Relaxed structures: amorphous Si55Al32La13 oxynitride with 28% N

A learned potential made each cell by melting and quenching, and DFT then relaxed it at 0 K.

A cell of the glass, with its volume free (Al12La5N17O44Si22), relaxed in r2SCAN+rVV10:
100
Lattice="10.7609 0 0 0 10.7609 0 0 0 10.7609" pbc="T T T"
O 3.695 5.004 0.07
O 4.642 9.485 0.375
O 0.413 3.576 0.488
Al 9.403 6.065 0.469
O 0.352 6.452 0.51
Si 4.798 4.028 0.718
N 2.866 0.715 0.802
O 7.929 2.652 0.793
O 1.193 9.077 0.776
O 8.271 7.32 0.908
Al 1.168 0.124 0.974
O 6.145 4.857 1.11
Al 9.663 3.073 1.222
O 2.707 7.342 1.151
O 9.048 9.924 1.316
O 9.033 4.753 1.635
La 5.286 7.311 1.638
Si 4.062 10.56 1.577
O 3.935 3.276 1.854
Al 7.446 4.04 1.96
La 1.954 5.221 1.974
Si 8.51 8.485 1.998
Si 2.038 8.583 2.231
N 5.253 0.671 2.34
O 7.003 8.886 2.504
O 3.504 9.31 2.522
La 7.502 0.576 2.656
O 1.174 10.266 2.726
O 4.21 5.65 2.841
Al 4.94 2.325 2.937
O 9.515 2.493 2.87
O 6.595 3.058 3.127
O 9.541 8.071 3.151
N 1.594 7.609 3.61
O 0.932 3.654 3.988
Si 10.41 2.614 4.211
Si 1.148 10.705 4.292
O 0.036 1.084 4.446
Al 4.15 4.707 4.361
Al 10.566 7.742 4.525
N 4.343 2.826 4.579
O 8.115 5.016 4.566
O 2.563 0.604 4.707
O 4.173 7.699 4.779
Si 2.617 7.191 4.935
O 7.393 1.037 4.965
N 2.644 5.486 5.011
O 0.586 9.451 5.135
O 5.477 5.444 5.307
N 10.706 5.878 5.283
O 6.723 7.873 5.311
Si 3.767 1.442 5.407
Si 1.215 4.711 5.358
La 6.838 3.434 5.637
Si 9.326 4.968 5.612
Si 5.373 7.033 5.639
N 9.708 3.193 5.676
O 9.341 8.129 5.91
N 4.922 0.182 6.021
Si 6.638 0.343 6.191
Si 7.84 8.276 6.419
O 2.215 7.752 6.514
N 1.341 3.695 6.751
N 3.484 1.99 7.009
N 7.626 9.934 7.003
Si 10.694 2.73 7.085
O 8.646 4.947 7.12
O 0.225 1.157 7.185
O 5.035 7.176 7.229
La 10.521 9.788 7.339
O 6.379 1.558 7.381
Si 4.751 1.048 7.563
O 7.557 7.316 7.725
Si 2.661 3.267 7.781
O 3.784 4.426 7.993
Si 2.419 7.947 8.108
Si 6.11 7.441 8.463
O 3.57 8.953 8.617
N 10.15 3.192 8.668
Si 8.816 4.325 8.651
Si 7.535 10.017 8.809
O 7.411 3.552 8.878
O 1.058 8.476 8.868
N 4.524 0.575 9.134
O 2.562 6.67 9.134
N 6.17 9.014 9.086
Al 3.966 5.609 9.213
O 9.058 9.462 9.234
N 2.136 2.626 9.315
Si 4.691 9.726 9.521
O 5.485 6.464 9.583
O 9.022 5.513 9.666
N 7.583 0.612 9.812
Si 0.52 2.582 9.903
Al 6.969 2.301 10.006
Al 3.519 1.712 10.2
O 5.184 2.777 10.449
Al 1.434 7.596 10.512
Al 9.2 10.76 10.515
N 10.672 1.113 10.737

A cell of the glass, with its volume free (Al13La5N18O44Si22), relaxed in r2SCAN+rVV10:
102
Lattice="10.857 0 0 0 10.857 0 0 0 10.857" pbc="T T T"
O 0.688 0.182 0.03
O 7.748 2.514 0.254
O 6.137 7.637 0.329
O 2.223 2.467 0.615
La 6.05 1.179 0.845
La 2.266 9.306 0.831
Si 10.123 10.719 0.929
N 1.242 4.865 0.973
O 3.463 6.747 1.012
N 10.206 8.984 1.015
O 4.605 9.809 0.963
O 7.254 5.515 1.402
Al 8.782 4.795 1.52
Si 0.341 6.244 1.452
Si 2.311 3.7 1.602
Si 6.668 6.957 1.725
N 3.871 4.283 2.039
O 9.747 6.245 2.189
N 10.393 0.868 2.294
O 1.094 7.371 2.339
O 2.466 0.275 2.436
O 9.385 3.462 2.409
Si 3.974 5.961 2.413
O 7.661 8.022 2.371
Al 9.37 8.142 2.517
O 5.383 6.674 2.691
N 5.191 1.995 3.037
Si 9.384 2.018 3.051
O 2.204 2.83 3.09
Al 1.097 1.309 3.281
O 7.842 1.503 3.372
Si 4.02 3.144 3.354
O 2.633 8.848 3.359
N 2.968 6.159 3.753
Si 1.905 7.441 3.788
Si 2.909 10.378 3.825
O 6.941 3.93 3.894
O 9.778 8.992 3.946
Si 6.552 2.371 3.997
N 10.452 2.284 4.475
O 1.682 0.28 4.693
O 9.451 4.999 4.684
O 4.228 10.362 4.693
Al 7.729 5.101 4.86
N 4.057 3.701 4.971
O 7.086 6.693 4.99
O 1.072 7.519 5.123
Si 10.54 3.948 5.175
Al 2.785 5.061 5.232
O 1.166 4.461 5.316
O 7.254 9.376 5.361
Al 9.071 9.554 5.375
N 6.229 1.93 5.685
Si 6.602 7.956 5.839
O 4.991 7.932 6.018
N 8.8 0.437 6.065
Si 10.02 1.603 6.059
Si 4.558 2.48 6.076
Al 6.897 0.222 6.248
Al 4.231 9.549 6.288
Al 1.96 0.404 6.5
O 7.432 4.451 6.528
N 3.357 1.541 6.733
N 9.981 3.353 6.755
O 3.075 5.897 6.755
O 2.533 9.578 6.839
O 9.494 8.703 6.931
N 0.383 1.115 7.138
N 5.533 10.312 7.231
La 1.236 7.412 7.316
La 5.212 5.736 7.436
O 7.148 7.588 7.404
Al 6.874 2.777 7.51
Si 8.856 4.542 7.504
O 5.066 3.23 7.581
N 9.512 6.067 7.631
Si 8.75 7.511 7.844
Al 0.472 2.831 8.098
O 7.167 1.062 8.181
Al 3.658 1.991 8.485
La 9.481 10.722 8.626
Si 5.782 0.17 8.696
N 8.077 3.588 8.666
O 0.73 4.459 8.853
O 1.969 2.196 8.959
O 0.44 8.934 9.27
O 8.878 8.152 9.391
N 4.772 1.161 9.607
O 10.289 2.276 9.65
O 4.859 5.65 9.637
O 2.342 6.261 9.574
O 4.041 8.229 9.849
O 6.32 9.892 9.818
Si 8.819 3.182 10.118
Si 1.013 5.384 10.112
Si 3.781 6.62 10.259
Si 10.277 8.195 10.315
Al 1.065 1.811 10.417
N 0.089 6.704 10.691
Si 5.338 8.926 10.689
O 8.859 0.147 10.837
O 9.471 4.477 10.807

A cell of the glass, with its volume free (Al13La6N17O45Si21), relaxed in r2SCAN+rVV10:
102
Lattice="10.8423 0 0 0 10.8423 0 0 0 10.8423" pbc="T T T"
O 10.129 7.398 0.102
Si 2.919 6.514 0.195
Al 6.899 7.026 0.156
Si 0.358 3.54 0.258
O 3.609 1.561 0.472
Al 8.378 4.067 0.723
O 7.35 2.528 0.751
Si 8.177 9.675 0.805
O 1.486 6.542 0.988
O 4.403 10.143 0.972
O 1.747 3.627 1.063
N 7.458 5.549 1.147
O 10.037 4.015 1.323
La 4.257 3.544 1.375
O 3.835 5.9 1.373
O 5.813 7.608 1.354
Si 0.296 7.682 1.385
O 1.101 9.068 1.386
O 10.747 0.792 1.544
O 6.905 10.465 1.667
Al 5.508 9.191 1.89
Al 7.1 1.359 2.073
O 8.885 9.04 2.107
La 2.342 10.703 2.118
Si 7.144 5.7 2.776
Al 4.378 6.755 2.938
N 10.535 7.191 2.895
Si 10.134 1.274 3.004
N 8.558 1.794 3.09
La 1.015 5.122 3.06
O 5.623 5.568 3.306
N 6.025 2.304 3.4
N 3.179 2.553 3.412
Si 9.142 8.051 3.416
N 4.625 8.544 3.355
O 0.402 2.41 3.504
O 7.885 4.412 3.599
O 7.906 6.93 3.573
O 4.496 0.227 3.791
O 10.406 10.772 3.831
Si 7.576 2.833 4.02
O 2.96 6.27 3.994
Si 4.539 1.838 4.152
Si 1.799 2.106 4.322
O 1.966 0.52 4.623
Si 4.701 9.629 4.591
N 8.907 8.892 4.929
O 10.773 4.947 5.146
Si 9.983 10.19 5.315
O 6.058 9.84 5.476
O 7.825 2.878 5.603
O 3.457 9.395 5.604
O 4.291 1.903 5.845
N 1.698 2.959 5.802
La 8.467 5.517 5.806
O 0.462 9.511 5.928
Al 7.463 8.891 6.12
Al 2.001 10.228 6.104
O 9.456 0.637 6.184
La 2.913 6.949 6.204
O 6.946 7.232 6.333
Si 0.562 4.132 6.424
Si 2.904 2.24 6.774
Al 8.776 2.098 6.909
O 2.215 0.802 7.245
N 9.951 3.595 7.309
N 1.549 5.189 7.292
O 4.456 5.563 7.418
O 7 4.982 7.488
La 5.789 0.258 7.637
Al 5.877 6.681 7.625
O 4.767 8.068 7.742
O 2.203 9.159 7.844
N 7.568 9.71 7.778
O 3.341 2.927 8.128
O 7.572 1.822 8.194
O 9.542 6.135 8.484
Al 4.19 4.339 8.636
O 9.861 8.727 8.708
Si 9.711 4.461 8.784
Al 2.093 10.689 8.766
Si 1.446 5.441 8.908
Al 3.655 8.733 8.868
Si 6.868 4.777 9.089
O 1.095 7.034 9.117
Si 8.441 9.451 9.172
N 3.852 10.53 9.231
Si 10.347 7.34 9.333
O 6.443 6.367 9.396
N 5.624 3.763 9.63
N 8.312 4.06 9.686
N 0.303 4.534 9.726
Al 6.95 2.351 9.799
O 2.912 5.297 9.785
O 0.959 0.05 10.031
O 5.958 0.888 10.111
O 3.437 7.819 10.33
O 10.525 2.222 10.361
N 7.619 8.622 10.459
N 9.021 10.667 10.491
Si 4.482 0.397 10.596
Si 10.489 0.647 10.749

A cell of the glass, with its volume free (Al12La5N17O44Si22), relaxed in r2SCAN+rVV10:
100
Lattice="10.7112 0 0 0 10.7112 0 0 0 10.7112" pbc="T T T"
O 5.256 2.206 0.231
N 2.476 1.913 0.32
Si 6.429 3.351 0.303
O 8.322 0.322 0.586
Si 0.842 1.98 0.821
O 7.901 2.854 0.792
O 7.958 8.564 0.845
O 1.633 9.433 0.824
O 4.128 10.217 0.758
Si 3.163 8.923 1.002
Al 3.995 1.252 1.116
La 9.815 5.056 1.09
O 0.103 0.574 1.312
O 5.976 4.489 1.287
N 0.654 3.111 2.079
N 3.444 5.318 2.061
Si 0.818 10.077 2.063
O 6.239 7.131 2.216
Si 7.615 7.933 2.225
Al 5.256 5.674 2.289
Si 2.438 6.588 2.335
N 0.796 6.446 2.439
Al 8.116 0.325 2.534
N 3.171 8.123 2.498
O 8.928 6.977 2.579
O 4.107 1.577 2.801
O 10.528 9.034 2.797
O 6.655 1.154 3.01
O 8.982 4.054 2.97
O 1.792 0.052 3.159
O 9.258 1.499 3.241
Si 10.135 2.919 3.24
Si 10.39 7.442 3.228
O 7.601 9.297 3.263
Si 5.235 0.98 3.844
La 2.609 3.35 3.802
O 5.646 5.074 3.934
O 5.079 10.042 4.022
Al 3.711 8.849 4.111
La 7.287 3.162 4.625
O 0.239 3.452 4.586
O 4.924 7.667 4.567
Al 6.439 8.81 4.694
Si 1.811 0.188 4.814
N 10.242 7.189 4.913
Si 5.743 6.308 4.998
N 7.274 7.023 5.027
O 2.505 1.573 5.184
N 5.297 1.959 5.157
O 2.589 9.546 5.235
O 0.275 0.262 5.325
O 2.308 6.751 5.583
O 8.791 4.941 5.722
Si 8.761 6.578 5.721
O 9.106 2.249 5.937
Si 0.741 7.053 6.116
Al 10.126 3.847 6.171
O 4.79 5.739 6.201
O 2.618 4.289 6.284
Si 10.23 1.17 6.453
N 6.476 9.091 6.469
Si 3.24 5.808 6.597
Al 5.097 2.025 6.946
O 0.408 5.601 6.914
N 0.56 2.465 7.134
O 6.644 2.992 7.099
N 8.87 7.342 7.285
O 0.758 8.139 7.302
O 9.569 0.067 7.416
Si 2.165 3.149 7.465
Si 7.336 8.008 7.507
O 5.285 0.491 7.867
O 6.511 6.577 7.896
Si 5.824 9.705 7.889
N 3.62 2.507 7.999
Al 10.629 9.525 8.064
O 9.111 3.839 8.169
N 3.042 6.287 8.248
Si 7.593 3.21 8.365
O 4.458 8.767 8.391
Al 1.22 5.774 8.548
O 1.211 10.554 8.508
Al 10.644 3.091 8.782
N 1.523 4.015 8.894
N 7.06 9.106 8.879
La 3.105 0.268 9.071
Al 9.411 7.122 9.059
O 7.873 1.793 9.173
Si 4.051 7.362 9.156
Si 6.645 5.885 9.36
N 6.599 4.145 9.469
O 9.719 8.851 9.468
O 0.051 6.245 9.728
O 8.093 6.306 9.996
O 5.185 6.414 9.957
La 3.564 3.982 10.112
Al 8.22 9.504 10.186
N 10.277 2.355 10.374
O 3.229 7.876 10.464
Si 8.71 1.763 10.578

A cell of the glass, with its volume free (Al13La4N17O44Si22), relaxed in r2SCAN+rVV10:
100
Lattice="10.7181 0 0 0 10.7181 0 0 0 10.7181" pbc="T T T"
N 5.72 4.536 0.513
Si 6.232 6.211 0.6
N 4.887 7.369 0.634
Si 8.792 6.008 0.824
Al 1.979 9.651 0.916
O 6.309 9.693 0.919
N 9.501 4.484 0.959
O 9.871 7.194 0.994
Al 3.127 6.815 1.173
N 0.053 9.806 1.203
Si 3.486 1.314 1.532
O 1.843 0.784 1.591
O 6.774 2.336 1.653
N 9.804 1.967 1.892
Si 5.543 3.453 1.878
O 1.364 3.558 1.882
O 7.355 6.202 1.939
Al 4.632 9.06 1.893
O 4.262 0.054 2.047
O 3.258 5.359 1.988
Si 10.411 3.598 2.073
N 2.785 8.445 2.056
Si 10.095 8.368 2.121
Si 0.214 0.664 2.224
N 3.925 2.818 2.155
Al 7.181 9.611 2.49
O 8.605 8.697 2.612
Si 2.795 4.019 2.676
Al 8.073 1.887 2.807
O 5.941 4.145 3.242
O 7.721 0.295 3.3
O 5.751 8.956 3.34
N 0.283 7.898 3.436
O 10.353 4.158 3.591
Al 6.797 5.563 3.577
Si 1.924 8.255 3.571
N 0.279 0.51 3.879
O 2.728 7.031 4.248
O 2.69 4.324 4.258
O 5.72 6.639 4.278
O 8.375 2.576 4.378
O 8.24 5.254 4.478
O 2.253 9.572 4.462
Si 9.191 3.921 4.703
Si 5.98 8.116 4.821
Si 1.625 0.294 4.893
O 2.874 1.315 4.993
Si 2.599 5.697 5.156
O 7.582 8.385 5.233
La 9.087 10.586 5.23
La 9.724 6.879 5.506
O 1.098 5.68 5.815
N 9.875 4.066 6.217
N 5.229 8.445 6.294
O 10.432 8.89 6.301
O 3.589 6.006 6.359
O 1.072 0.62 6.524
Al 2.709 1.643 6.714
Al 3.649 7.715 6.822
O 6.332 1.48 6.995
Al 0.902 4.318 7.009
O 2.303 8.891 6.997
O 2.223 3.219 7.133
Al 6.813 8.408 7.226
O 7.8 9.886 7.306
N 8.971 1.536 7.382
Si 9.19 3.28 7.537
Si 0.788 8.946 7.526
O 7.749 6.912 7.573
Si 7.563 0.69 7.757
N 3.88 0.908 8.029
Al 10.702 1.131 8.312
Si 5.403 1.5 8.352
O 10.63 3.04 8.394
N 8.156 4.209 8.463
O 1.247 5.259 8.518
O 0.657 7.616 8.468
O 3.38 7.253 8.625
O 0.08 9.996 8.607
O 5.78 5.551 8.746
Si 7.44 5.721 8.657
O 5.535 2.943 9.073
Si 1.844 6.667 9.052
O 5.936 8.77 9.096
O 1.571 1.187 9.223
N 6.681 0.63 9.299
Si 3.037 0.501 9.44
Si 5.049 4.382 9.622
O 3.495 4.578 9.701
Al 4.316 8.285 9.74
O 9.744 1.073 9.943
La 1.668 3.469 10.006
O 8.371 9.352 10.148
Si 6.842 9.792 10.064
N 3.103 9.675 10.162
Al 9.921 10.08 10.194
N 7.65 6.285 10.294
La 8.19 2.711 10.391
O 3.606 1.56 10.625
O 1.904 6.718 10.656

A cell of the glass, with its volume free (Al13La6N17O45Si21), relaxed in r2SCAN+rVV10:
102
Lattice="11.0783 0 0 0 11.0783 0 0 0 11.0783" pbc="T T T"
O 1.895 5.869 0.058
Si 5.296 5.906 0.054
N 7.96 0.699 0.253
O 5.253 7.542 0.288
O 10.399 5.451 0.396
O 3.23 3.382 0.522
O 0.519 7.947 0.511
O 5.588 2.158 0.722
N 5.638 10.272 0.744
Si 7.379 10.287 0.762
Al 2.435 11.005 0.803
Si 0.631 6.292 0.895
Si 4.698 8.846 1.143
N 3.004 9.153 1.112
Al 7.478 2.111 1.405
N 8.115 3.827 1.366
N 5.286 4.92 1.435
Si 4.518 3.381 1.463
Si 9.719 4.326 1.458
N 10.934 3.292 1.968
N 1.87 0.981 2.09
La 10.278 9.686 2.168
O 7.959 9.922 2.223
Al 6.903 4.893 2.377
Si 0.475 1.89 2.546
O 1.068 6.41 2.465
O 9.753 5.485 2.691
O 4.9 8.481 2.702
O 7.373 6.574 2.801
O 6.894 1.694 3.032
N 4.39 2.761 3.049
O 10.507 0.723 3.124
Al 2.927 1.75 3.444
Si 8.841 6.527 3.514
La 2.618 7.902 3.562
N 9.302 8.105 3.747
La 6.782 8.861 3.883
O 1.288 2.432 4.006
Si 5.933 2.671 3.962
N 6.732 4.201 4.081
La 0.526 4.744 4.159
O 0.608 9.345 4.212
O 2.665 5.755 4.589
O 3.102 0.576 4.776
O 8.914 5.648 4.909
Al 10.499 8.259 5.098
La 0.718 0.364 5.197
N 4.366 7.619 5.328
Si 7.786 4.523 5.383
O 0.476 6.907 5.401
N 5.563 2.104 5.537
O 5.181 10.068 5.558
Al 4.57 0.607 5.744
Si 3.763 6.108 5.731
O 8.467 3.126 5.803
O 7.776 10.825 5.834
O 4.816 4.961 5.89
Al 8.223 1.482 6.312
Si 5.089 8.678 6.385
Al 4.554 3.396 6.498
N 6.849 8.304 6.548
O 9.936 1.033 6.575
O 2.829 3.105 6.555
N 9.665 8.922 6.64
O 0.704 4.599 6.845
O 7.439 5.414 6.784
Si 8.092 9.567 6.8
Al 1.084 6.334 6.948
O 2.889 6.355 7.212
O 4.39 0.764 7.505
Si 7.053 6.822 7.453
Si 1.616 3.42 7.569
O 0.897 1.939 7.755
O 4.325 8.739 7.841
N 0.607 10.452 7.774
O 7.492 1.53 7.919
Si 10.817 8.975 7.94
Si 10.775 0.839 7.982
O 5.543 6.425 8.035
O 0.657 7.662 7.951
Al 5.751 1.736 8.179
N 5.279 3.469 8.215
O 7.894 9.973 8.474
La 2.852 10.56 8.645
Al 3.747 7.145 8.655
O 7.956 7.312 8.738
Si 5.453 4.932 8.929
O 1.957 3.879 9.043
O 9.798 0.938 9.228
Al 8.053 0.736 9.436
Si 8.436 8.687 9.439
O 10.024 8.879 9.389
O 5.987 0.748 9.628
O 2.677 8.213 9.665
N 4.111 5.624 9.84
O 6.517 5.307 10.145
Al 2.698 4.541 10.417
O 1.316 10.238 10.703
O 3.632 0.579 10.752
O 7.918 9.001 10.923
Si 1.863 8.686 10.981
Si 5.228 0.699 11.055
